Relaxed surfaces of GeCu7 (P-6m2)

Miller indices refer to the conventional cell with roughly a = 5.1 Å, c = 4.2 Å. A slab's termination, or an adsorbate's site, needn't be the most stable one. Unless it was free, the lattice is the bulk crystal's, which may come from another functional.

A (10-10) slab (21 Cu and 3 Ge atoms), relaxed in r2SCAN with the first 8 atoms held:
24
Lattice="4.1867 0 0 0 5.115 0 0 0 25.9556" pbc="T T F"
Cu 0 0 11.5
Ge 0 2.557 11.503
Cu 2.093 1.265 12.249
Cu 2.093 3.85 12.249
Cu 0 1.281 13.719
Cu 0 3.834 13.719
Cu 2.093 0 14.44
Cu 2.093 2.557 14.456
Ge 0 0 7.114
Cu 0 2.557 7.203
Cu 2.093 1.272 7.785
Cu 2.093 3.843 7.785
Cu 0 1.272 9.317
Cu 0 3.843 9.317
Cu 2.093 0 10.009
Cu 2.093 2.557 9.991
Ge 0 0 15.928
Cu 0 2.557 15.939
Cu 2.093 1.283 16.677
Cu 2.093 3.832 16.677
Cu 0 1.288 18.208
Cu 0 3.827 18.208
Cu 2.093 0 18.819
Cu 2.093 2.557 18.778

A (0001) slab (21 Cu and 3 Ge atoms), relaxed in r2SCAN with the first 8 atoms held:
24
Lattice="5.115 0 0 -2.5575 4.4297 0 0 0 24.6067" pbc="T T F"
Cu 0 1.492 11.257
Cu 2.557 1.477 11.257
Cu -1.265 3.684 11.257
Cu 1.265 3.684 11.257
Ge 0 0 13.35
Cu 2.557 0.003 13.35
Cu 1.281 2.213 13.35
Cu 3.834 2.213 13.35
Cu 0 1.489 7.076
Cu 2.557 1.477 7.063
Cu -1.268 3.685 7.076
Cu 1.268 3.685 7.076
Ge 0 0 9.161
Cu 2.557 0.001 9.158
Cu 1.279 2.215 9.158
Cu 3.836 2.215 9.158
Cu 2.557 1.477 15.435
Cu 0 1.477 15.452
Cu -1.278 3.691 15.452
Cu 1.278 3.691 15.452
Cu 2.557 0.003 17.502
Cu 1.281 2.214 17.502
Cu 3.834 2.214 17.502
Ge 0 0 17.696

A (20-21) slab (42 Cu and 6 Ge atoms), relaxed in r2SCAN with the first 16 atoms held:
48
Lattice="5.115 0 0 2.5575 9.4729 0 0 0 24.2704" pbc="T T F"
Cu 1.292 1.501 11.006
Cu 3.823 1.501 11.006
Cu 2.557 6.242 10.999
Cu 5.115 6.249 10.986
Cu 2.557 3.702 11.323
Ge 5.115 3.701 11.326
Cu 3.834 8.436 11.327
Cu 6.396 8.436 11.327
Cu 2.557 0.477 12.943
Cu 5.115 0.469 12.957
Cu 3.823 5.202 12.964
Cu 6.407 5.202 12.964
Cu 1.276 2.664 13.285
Cu 3.839 2.664 13.285
Cu 2.557 7.403 13.281
Ge 5.115 7.401 13.284
Cu 1.276 3.604 7.185
Cu 3.838 3.604 7.184
Ge 2.554 5.781 7.237
Cu 2.559 8.317 7.162
Cu 5.116 8.39 7.159
Cu 1.286 1.066 7.425
Cu 3.827 1.066 7.427
Cu 5.113 5.795 7.418
Cu 2.558 2.542 9.036
Cu 5.116 2.55 9.021
Cu 3.847 7.25 9.039
Cu 6.383 7.251 9.039
Cu 2.557 0.002 9.393
Ge 5.116 0.007 9.391
Cu 1.29 4.767 9.384
Cu 3.823 4.766 9.383
Cu 2.557 4.194 14.876
Cu 5.115 4.178 14.906
Cu 3.82 8.882 14.904
Cu 6.411 8.884 14.904
Cu 5.115 1.65 15.235
Ge 2.558 1.677 15.285
Cu 3.824 6.359 15.252
Cu 6.404 6.36 15.251
Cu 1.252 3.163 16.852
Cu 3.863 3.164 16.851
Cu 2.557 7.811 16.889
Cu 5.115 7.878 16.855
Cu 1.251 0.538 17.096
Cu 3.863 0.539 17.096
Cu 5.114 5.334 17.143
Ge 2.555 5.28 17.271

A (30-31) slab (56 Cu and 8 Ge atoms), relaxed in r2SCAN with the first 24 atoms held:
64
Lattice="5.115 0 0 2.5575 13.3183 0 0 0 24.5881" pbc="T T F"
Cu 2.557 0.997 10.539
Cu 5.115 0.992 10.554
Cu 1.276 3.211 10.556
Cu 3.839 3.211 10.556
Cu 2.557 11.846 11.247
Cu 3.823 9.623 11.258
Cu 6.407 9.623 11.258
Ge 5.115 11.845 11.25
Cu 2.557 4.946 11.932
Cu 5.115 4.94 11.947
Cu 3.839 7.159 11.948
Cu 6.391 7.159 11.948
Ge 2.557 2.475 12.643
Cu 5.115 2.476 12.64
Cu 1.265 0.253 12.65
Cu 3.85 0.253 12.65
Cu 2.557 8.894 13.324
Cu 5.115 8.889 13.339
Cu 3.839 11.108 13.341
Cu 6.391 11.108 13.341
Cu 1.265 4.201 14.043
Cu 3.85 4.201 14.043
Ge 2.557 6.423 14.035
Cu 5.115 6.424 14.032
Ge 2.557 13.272 7.081
Cu 3.833 11.094 7.181
Cu 6.398 11.095 7.181
Cu 5.115 13.265 7.192
Cu 2.557 6.477 7.846
Cu 3.828 8.637 7.788
Cu 6.402 8.637 7.788
Cu 5.114 6.409 7.863
Cu 1.276 1.739 8.427
Cu 3.838 1.74 8.427
Ge 5.116 3.922 8.364
Cu 2.558 3.953 8.487
Cu 5.117 10.347 9.143
Cu 2.558 10.356 9.161
Cu 3.83 12.603 9.214
Cu 6.401 12.604 9.214
Cu 1.293 5.648 9.873
Cu 3.821 5.648 9.873
Cu 2.557 7.904 9.885
Ge 5.115 7.901 9.891
Cu 2.558 12.868 14.69
Cu 5.115 12.851 14.718
Cu 1.266 1.748 14.752
Cu 3.849 1.749 14.752
Cu 3.844 8.128 15.391
Cu 6.387 8.126 15.392
Ge 2.559 10.442 15.442
Cu 5.116 10.393 15.419
Cu 2.557 3.479 16.119
Cu 5.115 3.428 16.156
Cu 1.262 5.636 16.166
Cu 3.852 5.638 16.166
Cu 2.558 1.002 16.764
Cu 3.862 12.132 16.794
Cu 6.368 12.13 16.793
Ge 5.113 0.965 16.903
Cu 2.557 7.421 17.417
Cu 5.115 7.424 17.393
Cu 3.85 9.584 17.415
Cu 6.381 9.583 17.415
